Relaxed structures from a DFT study of the step MoO2Cl2 → MoO2Cl* + Cl* on bare AlN(10-10)

They can include metastable forms, forms that only their symmetry keeps from distorting, and reference structures, such as a clean host or a free molecule. Many lattices were held, and may come from another functional. Learned potentials proposed many of the starting structures, and made any amorphous part.

A slab (48 Al, 2 Cl, 1 Mo, 48 N and 2 O atoms), relaxed in r2SCAN+rVV10 with the first 48 atoms held:
101
Lattice="10.556 0 0 -4.6852 8.7729 0 0 0 22" pbc="T T F"
N 8.3 0.931 4.751
N 0.482 2.393 4.75
N 3.22 3.856 4.75
N 5.958 5.318 4.75
N -1.861 6.78 4.75
N 0.877 8.242 4.75
Al 1.306 0.851 4.951
Al 4.044 2.313 4.951
Al 6.782 3.775 4.952
Al -1.037 5.237 4.951
Al 1.701 6.699 4.951
Al 4.439 8.161 4.951
Al 6.656 0.716 5.513
Al -1.162 2.178 5.513
Al 1.576 3.64 5.513
Al 4.313 5.102 5.513
Al -3.505 6.564 5.513
Al -0.767 8.026 5.513
N 3.024 0.928 5.59
N 5.762 2.39 5.591
N -2.057 3.853 5.591
N 0.681 5.315 5.59
N 3.419 6.777 5.59
N -4.399 8.239 5.59
Al -0.009 0.019 7.43
N 6.92 0.221 7.39
Al 2.728 1.482 7.43
N -0.898 1.683 7.39
Al 5.466 2.944 7.431
N 1.84 3.146 7.39
Al -2.352 4.406 7.431
N 4.577 4.608 7.39
Al 0.386 5.868 7.43
N -3.241 6.07 7.39
Al 3.124 7.33 7.43
N -0.503 7.532 7.39
Al 5.277 0.003 8.262
N 1.644 0.218 8.285
Al 8.015 1.465 8.262
N 4.381 1.68 8.285
Al 0.197 2.927 8.262
N 7.119 3.143 8.286
Al 2.934 4.389 8.262
N -0.699 4.605 8.285
Al 5.673 5.851 8.262
N 2.039 6.067 8.285
Al -2.146 7.314 8.262
N 4.777 7.529 8.285
Al 1.376 0.733 10.1
N 8.273 0.957 10.079
Al 4.1 2.203 10.083
N 0.478 2.407 10.078
Al 6.841 3.652 10.097
N 3.21 3.869 10.059
Al -0.995 5.126 10.077
N 5.951 5.328 10.076
Al 1.756 6.591 10.076
N -1.866 6.819 10.085
Al 4.507 8.063 10.072
N 0.863 8.263 10.072
Al -1.181 2.212 10.933
Al 1.57 3.675 10.935
Al 4.288 5.124 10.928
N 0.664 5.322 10.911
Al -3.523 6.598 10.936
N 3.422 6.791 10.901
Al 6.615 0.735 10.971
N 3.026 0.977 10.999
N 5.722 2.413 10.99
N 8.481 3.877 10.967
Al -0.761 8.075 10.984
N -4.413 8.265 10.959
N 6.967 0.167 12.748
Al 0.326 5.744 12.716
Al 3.261 7.307 12.701
Al 2.686 1.506 12.813
N 9.663 1.654 12.774
Al 5.473 2.983 12.796
N 1.851 3.216 12.779
Al 8.21 4.361 12.848
N 4.519 4.631 12.767
N -3.219 6.046 12.781
N -0.481 7.473 12.775
Al -4.669 8.761 12.836
Al 7.932 1.562 13.405
Al 0.144 3.021 13.429
Al 5.621 5.946 13.426
Al -2.188 7.444 13.413
N 1.941 6.255 13.512
N 1.665 0.222 13.571
N 7.095 3.112 13.589
N -0.702 4.553 13.603
N 4.817 7.5 13.593
N 4.291 1.853 13.749
Al 2.827 4.606 13.666
Al 1.048 7.951 13.749
O 0.774 8.641 15.344
Mo 4.557 1.451 15.511
Cl 3.173 4.108 15.749
O 3.104 1.008 16.214
Cl 5.962 2.602 16.885

A slab (48 Al, 2 Cl, 1 Mo, 48 N and 2 O atoms), relaxed in rev-vdW-DF2 with the first 48 atoms held:
101
Lattice="10.556 0 0 -4.6852 8.7729 0 0 0 22" pbc="T T F"
N 8.3 0.931 4.751
N 0.482 2.393 4.75
N 3.22 3.856 4.75
N 5.958 5.318 4.75
N -1.861 6.78 4.75
N 0.877 8.242 4.75
Al 1.306 0.851 4.951
Al 4.044 2.313 4.951
Al 6.782 3.775 4.952
Al -1.037 5.237 4.951
Al 1.701 6.699 4.951
Al 4.439 8.161 4.951
Al 6.656 0.716 5.513
Al -1.162 2.178 5.513
Al 1.576 3.64 5.513
Al 4.313 5.102 5.513
Al -3.505 6.564 5.513
Al -0.767 8.026 5.513
N 3.024 0.928 5.59
N 5.762 2.39 5.591
N -2.057 3.853 5.591
N 0.681 5.315 5.59
N 3.419 6.777 5.59
N -4.399 8.239 5.59
Al -0.009 0.019 7.43
N 6.92 0.221 7.39
Al 2.728 1.482 7.43
N -0.898 1.683 7.39
Al 5.466 2.944 7.431
N 1.84 3.146 7.39
Al -2.352 4.406 7.431
N 4.577 4.608 7.39
Al 0.386 5.868 7.43
N -3.241 6.07 7.39
Al 3.124 7.33 7.43
N -0.503 7.532 7.39
Al 5.277 0.003 8.262
N 1.644 0.218 8.285
Al 8.015 1.465 8.262
N 4.381 1.68 8.285
Al 0.197 2.927 8.262
N 7.119 3.143 8.286
Al 2.934 4.389 8.262
N -0.699 4.605 8.285
Al 5.673 5.851 8.262
N 2.039 6.067 8.285
Al -2.146 7.314 8.262
N 4.777 7.529 8.285
Al 1.377 0.731 10.115
N 8.273 0.959 10.091
Al 4.102 2.2 10.097
N 0.477 2.408 10.089
Al 6.843 3.65 10.113
N 3.21 3.87 10.071
Al -0.994 5.124 10.092
N 5.951 5.329 10.088
Al 1.757 6.589 10.089
N -1.866 6.82 10.097
Al 4.509 8.062 10.086
N 0.862 8.265 10.084
N 0.663 5.324 10.939
N 3.422 6.791 10.929
Al 6.618 0.733 10.998
N 3.026 0.977 11.028
Al -1.179 2.209 10.963
N 5.722 2.414 11.02
Al 1.572 3.671 10.963
N 8.482 3.879 10.999
Al 4.292 5.119 10.956
Al -3.521 6.595 10.966
Al -0.76 8.071 11.013
N -4.414 8.266 10.991
Al 3.261 7.303 12.738
N 6.961 0.168 12.787
N 9.663 1.654 12.812
Al 5.473 2.972 12.839
N 1.857 3.216 12.817
N 4.516 4.625 12.806
Al 0.329 5.742 12.754
N -3.218 6.046 12.818
N -0.478 7.479 12.816
Al 2.694 1.5 12.854
Al 8.213 4.359 12.891
Al -4.669 8.757 12.878
Al 7.932 1.558 13.466
Al 0.15 3.015 13.491
Al 5.623 5.937 13.487
Al -2.185 7.442 13.476
N 1.662 0.227 13.634
N 1.942 6.254 13.568
N 7.092 3.117 13.653
N -0.7 4.557 13.666
Al 2.828 4.602 13.721
N 4.813 7.5 13.655
N 4.295 1.841 13.811
Al 1.047 7.958 13.814
O 0.788 8.645 15.428
Mo 4.554 1.459 15.589
Cl 3.178 4.097 15.816
O 3.088 1 16.288
Cl 5.958 2.621 16.966

A slab (48 Al, 2 Cl, 1 Mo, 48 N and 2 O atoms), relaxed in PBEsol with the first 48 atoms held:
101
Lattice="10.556 0 0 -4.6852 8.7729 0 0 0 22" pbc="T T F"
N 8.3 0.931 4.751
N 0.482 2.393 4.75
N 3.22 3.856 4.75
N 5.958 5.318 4.75
N -1.861 6.78 4.75
N 0.877 8.242 4.75
Al 1.306 0.851 4.951
Al 4.044 2.313 4.951
Al 6.782 3.775 4.952
Al -1.037 5.237 4.951
Al 1.701 6.699 4.951
Al 4.439 8.161 4.951
Al 6.656 0.716 5.513
Al -1.162 2.178 5.513
Al 1.576 3.64 5.513
Al 4.313 5.102 5.513
Al -3.505 6.564 5.513
Al -0.767 8.026 5.513
N 3.024 0.928 5.59
N 5.762 2.39 5.591
N -2.057 3.853 5.591
N 0.681 5.315 5.59
N 3.419 6.777 5.59
N -4.399 8.239 5.59
Al -0.009 0.019 7.43
N 6.92 0.221 7.39
Al 2.728 1.482 7.43
N -0.898 1.683 7.39
Al 5.466 2.944 7.431
N 1.84 3.146 7.39
Al -2.352 4.406 7.431
N 4.577 4.608 7.39
Al 0.386 5.868 7.43
N -3.241 6.07 7.39
Al 3.124 7.33 7.43
N -0.503 7.532 7.39
Al 5.277 0.003 8.262
N 1.644 0.218 8.285
Al 8.015 1.465 8.262
N 4.381 1.68 8.285
Al 0.197 2.927 8.262
N 7.119 3.143 8.286
Al 2.934 4.389 8.262
N -0.699 4.605 8.285
Al 5.673 5.851 8.262
N 2.039 6.067 8.285
Al -2.146 7.314 8.262
N 4.777 7.529 8.285
Al 1.377 0.731 10.109
N 8.272 0.958 10.086
Al 4.101 2.201 10.091
N 0.477 2.408 10.085
Al 6.842 3.65 10.107
N 3.21 3.87 10.065
Al -0.994 5.125 10.087
N 5.951 5.329 10.082
Al 1.756 6.59 10.084
N -1.866 6.821 10.092
Al 4.508 8.062 10.081
N 0.862 8.265 10.079
Al 4.29 5.121 10.943
N 0.663 5.325 10.929
N 3.42 6.792 10.918
Al 6.617 0.733 10.987
N 3.025 0.977 11.015
Al -1.18 2.21 10.95
N 5.723 2.414 11.008
Al 1.572 3.673 10.951
N 8.481 3.879 10.987
Al -3.522 6.596 10.954
Al -0.76 8.072 11.001
N -4.414 8.266 10.978
Al 0.328 5.742 12.743
Al 3.261 7.303 12.726
N 6.962 0.168 12.771
Al 2.691 1.503 12.835
N 9.659 1.653 12.794
Al 5.472 2.977 12.82
N 1.856 3.219 12.8
N 4.514 4.627 12.786
N -3.216 6.047 12.801
N -0.479 7.478 12.801
Al 8.214 4.36 12.873
Al -4.671 8.757 12.857
Al 7.927 1.566 13.431
Al -2.19 7.452 13.438
Al 0.146 3.019 13.452
Al 5.621 5.943 13.45
N 1.657 0.233 13.613
N 7.09 3.122 13.636
N -0.702 4.556 13.65
N 1.94 6.258 13.559
N 4.813 7.502 13.638
Al 2.829 4.604 13.698
N 4.294 1.843 13.779
Al 1.043 7.964 13.792
O 0.783 8.658 15.398
Mo 4.549 1.463 15.551
Cl 3.207 4.07 15.777
O 3.091 0.999 16.241
Cl 5.927 2.598 16.952
